Relaxed structures: Im-3m Li(111) on P63/mmc Ta3AlC2(0001)

3 cells of Li(111) on 7 of Ta3AlC2(0001), with [1-21] along [5-4-10]; the film is strained by −4.2% and −4.2% in the plane and +2.9% along its normal. The learned potential PET-MAD placed the film on the substrate, for up to three pairs of terminations. DFT then relaxed up to 6 Å on each side of the interface, with the rest of the substrate held and the rest of the film rigid, and the same atoms of each slab alone.

The interface (Al14C28Li36Ta42), relaxed in r2SCAN+rVV10:
120
Lattice="-1.5407 8.0054 0 -6.1626 -5.337 0 0 0 43.2" pbc="T T F"
Al -4.622 -2.675 6.62
Al -6.162 -0.006 6.62
Al -3.081 -0.006 6.62
Al -4.622 2.662 6.62
Al -1.54 2.662 6.62
Al -3.081 5.331 6.62
Al -1.54 7.999 6.62
Ta -6.166 -3.557 8.816
Ta -4.625 -0.888 8.816
Ta -1.544 -0.888 8.816
Ta -6.166 1.78 8.816
Ta -3.085 1.78 8.816
Ta -4.625 4.449 8.816
Ta -1.544 4.449 8.816
C -6.164 -1.779 10.06
C -3.083 -1.779 10.06
C -4.624 0.889 10.06
C -1.542 0.889 10.06
C -6.164 3.558 10.06
C -3.083 3.558 10.06
C -1.542 6.226 10.06
Ta -4.622 -2.668 11.371
Ta -6.163 0 11.371
Ta -3.081 0 11.371
Ta 0 0 11.371
Ta -4.622 2.669 11.371
Ta -1.541 2.668 11.371
Ta -3.081 5.337 11.371
C -6.163 -3.558 12.678
C -4.622 -0.889 12.678
C -1.541 -0.889 12.678
C -6.163 1.779 12.678
C -3.081 1.779 12.678
C -4.622 4.448 12.678
C -1.541 4.447 12.678
Ta -6.163 -1.779 13.946
Ta -3.081 -1.779 13.946
Ta -4.622 0.89 13.946
Ta -1.541 0.889 13.946
Ta -6.163 3.558 13.946
Ta -3.081 3.558 13.946
Ta -1.541 6.227 13.946
Al -4.622 -2.668 16.159
Al -6.163 0 16.159
Al -3.081 0 16.159
Al 0 0 16.159
Al -4.622 2.669 16.159
Al -1.541 2.668 16.159
Al -3.081 5.337 16.159
Ta -6.163 -1.779 18.373
Ta -3.081 -1.779 18.373
Ta -4.622 0.89 18.373
Ta -1.541 0.889 18.373
Ta -6.163 3.558 18.373
Ta -3.081 3.558 18.373
Ta -1.541 6.227 18.373
C -6.16 -3.56 19.637
C -4.62 -0.89 19.637
C -1.538 -0.892 19.637
C -6.159 1.777 19.637
C -3.078 1.779 19.637
C -4.62 4.447 19.637
C -1.538 4.447 19.635
Ta -4.621 -2.673 20.956
Ta -6.162 -0.005 20.956
Ta -3.078 -0.006 20.954
Ta -7.699 2.661 20.957
Ta -4.617 2.664 20.957
Ta -1.537 2.665 20.956
Ta -3.076 5.33 20.958
C -6.16 -1.785 22.274
C -3.075 -1.787 22.269
C -4.619 0.882 22.266
C -1.534 0.885 22.266
C -6.158 3.552 22.266
C -3.076 3.553 22.27
C -1.535 6.218 22.273
Ta -6.149 -3.572 23.499
Ta -4.609 -0.894 23.496
Ta -1.533 -0.89 23.496
Ta -6.149 1.778 23.496
Ta -3.072 1.767 23.49
Ta -4.621 4.439 23.496
Ta -1.532 4.44 23.505
Li -6.178 0.086 25.891
Li -1.531 2.607 25.887
Li -3.227 5.314 25.894
Li -4.792 -2.516 25.996
Li -4.49 2.675 25.961
Li -1.646 7.833 25.998
Li -3.13 -0.005 26.056
Li -6.125 3.548 27.962
Li -1.563 4.475 27.991
Li -2.729 -2.018 28.478
Li -5.061 0.715 28.488
Li -1.487 1.336 28.466
Li -5.458 -2.026 29.283
Li -3.643 3.07 29.322
Li -1.721 7.001 29.335
Li -3.12 0.03 30.564
Li -6.166 3.579 30.72
Li -1.532 4.47 30.763
Li -5.66 0.915 31.537
Li -1.038 1.804 31.537
Li -4.119 5.362 31.537
Li -5.149 -1.756 32.453
Li -3.608 2.692 32.453
Li -2.067 7.139 32.453
Li -3.098 0.023 33.577
Li -6.179 3.581 33.577
Li -1.557 4.47 33.577
Li -5.665 0.912 34.609
Li -1.044 1.801 34.609
Li -4.125 5.359 34.609
Li -5.155 -1.757 35.34
Li -3.614 2.691 35.34
Li -2.074 7.138 35.34
Li -3.102 0.025 36.718
Li -6.184 3.583 36.718
Li -1.562 4.472 36.718

The strained slab of Im-3m Li(111) alone (Li36), relaxed in r2SCAN+rVV10:
36
Lattice="-1.5407 8.0054 0 -6.1626 -5.337 0 0 0 25.6" pbc="T T F"
Li -5.646 0.929 7.087
Li -1.024 1.818 7.087
Li -4.106 5.376 7.087
Li -5.131 -1.742 8.451
Li -3.59 2.705 8.451
Li -2.049 7.153 8.451
Li -3.076 0.035 9.188
Li -6.157 3.593 9.188
Li -1.535 4.483 9.188
Li -5.645 0.924 10.239
Li -1.024 1.814 10.239
Li -4.105 5.371 10.239
Li -5.133 -1.747 11.32
Li -3.592 2.7 11.32
Li -2.051 7.147 11.32
Li -3.079 0.03 12.267
Li -6.161 3.588 12.267
Li -1.539 4.477 12.267
Li -5.647 0.918 13.332
Li -1.025 1.808 13.332
Li -4.106 5.366 13.332
Li -5.136 -1.752 14.248
Li -3.595 2.695 14.248
Li -2.055 7.143 14.248
Li -3.085 0.026 15.371
Li -6.166 3.584 15.371
Li -1.544 4.474 15.371
Li -5.653 0.915 16.404
Li -1.031 1.805 16.404
Li -4.112 5.363 16.404
Li -5.142 -1.753 17.135
Li -3.601 2.694 17.135
Li -2.061 7.142 17.135
Li -3.09 0.028 18.513
Li -6.171 3.586 18.513
Li -1.549 4.476 18.513

The interface (Al14C28Li36Ta42), relaxed in r2SCAN+rVV10:
120
Lattice="-1.5407 8.0054 0 -6.1626 -5.337 0 0 0 43.2" pbc="T T F"
Ta -6.159 -1.774 6.691
Ta -3.078 -1.774 6.691
Ta -4.618 0.895 6.691
Ta -1.537 0.895 6.691
Ta -6.159 3.563 6.691
Ta -3.077 3.563 6.691
Ta -1.537 6.232 6.691
C -6.158 -3.554 7.931
C -4.617 -0.886 7.931
C -1.536 -0.886 7.931
C -6.158 1.783 7.931
C -3.076 1.783 7.931
C -4.617 4.451 7.931
C -1.536 4.451 7.931
Ta -4.616 -2.665 9.236
Ta -6.157 0.003 9.236
Ta -3.075 0.003 9.236
Ta -7.697 2.672 9.236
Ta -4.616 2.672 9.236
Ta -1.535 2.672 9.236
Ta -3.075 5.34 9.236
C -6.16 -1.779 10.559
C -3.078 -1.779 10.559
C -4.619 0.89 10.559
C -1.538 0.89 10.559
C -6.16 3.558 10.559
C -3.078 3.558 10.559
C -1.538 6.226 10.559
Ta -6.163 -3.558 11.819
Ta -4.622 -0.889 11.819
Ta -1.541 -0.889 11.819
Ta -6.163 1.779 11.819
Ta -3.081 1.779 11.819
Ta -4.622 4.448 11.819
Ta -1.541 4.447 11.819
Al -4.622 -2.668 14.032
Al -6.163 0 14.032
Al -3.081 0 14.032
Al 0 0 14.032
Al -4.622 2.669 14.032
Al -1.541 2.668 14.032
Al -3.081 5.337 14.032
Ta -6.163 -3.558 16.245
Ta -4.622 -0.889 16.245
Ta -1.541 -0.889 16.245
Ta -6.163 1.779 16.245
Ta -3.081 1.779 16.245
Ta -4.622 4.448 16.245
Ta -1.541 4.447 16.245
C -6.163 -1.779 17.513
C -3.081 -1.779 17.513
C -4.622 0.89 17.513
C -1.541 0.889 17.513
C -6.163 3.558 17.513
C -3.081 3.558 17.513
C -1.541 6.227 17.513
Ta -6.162 -5.332 18.823
Ta -4.627 -2.665 18.824
Ta -6.163 0.003 18.826
Ta -3.084 0.003 18.821
Ta -4.625 2.67 18.823
Ta -1.54 2.672 18.822
Ta -3.082 5.341 18.823
C -6.165 -3.549 20.134
C -4.627 -0.884 20.134
C -1.539 -0.888 20.131
C -6.165 1.781 20.135
C -3.089 1.783 20.131
C -4.625 4.451 20.133
C -1.541 4.453 20.133
Ta -6.172 -1.768 21.397
Ta -3.09 -1.77 21.381
Ta -4.633 0.892 21.399
Ta -1.549 0.894 21.372
Ta -6.171 3.561 21.386
Ta -3.084 3.564 21.385
Ta -1.541 6.231 21.397
Al -4.622 -2.694 23.602
Al -3.06 0.026 23.625
Al -0.066 0.012 23.625
Al -1.537 2.606 23.625
Al -4.609 2.696 23.607
Al -3.131 5.359 23.604
Al -6.175 -0.012 23.705
Li -3.166 -1.723 25.688
Li -6.217 3.471 25.674
Li -2.98 3.602 25.675
Li -6.095 -1.973 25.791
Li -4.499 1.058 25.804
Li -1.754 6.263 25.784
Li -1.548 0.882 25.872
Li -6.185 -0.021 27.657
Li -4.648 4.4 27.698
Li -3.13 -0.489 28.26
Li -7.29 2.812 28.275
Li -1.937 2.875 28.255
Li -5.365 -2.459 29.151
Li -4.469 1.878 29.199
Li -2.533 5.778 29.166
Li -1.534 0.837 30.402
Li -6.179 -0.042 30.521
Li -4.654 4.405 30.561
Li -3.606 -0.935 31.365
Li -6.687 2.623 31.365
Li -2.065 3.513 31.365
Li -5.657 -2.712 32.281
Li -4.117 1.736 32.281
Li -2.576 6.183 32.281
Li -6.17 -0.04 33.405
Li -1.548 0.849 33.405
Li -4.629 4.407 33.405
Li -3.602 -0.93 34.437
Li -6.683 2.628 34.437
Li -2.061 3.518 34.437
Li -5.656 -2.706 35.168
Li -4.115 1.742 35.168
Li -2.574 6.189 35.168
Li -6.171 -0.035 36.547
Li -1.549 0.854 36.547
Li -4.631 4.412 36.547
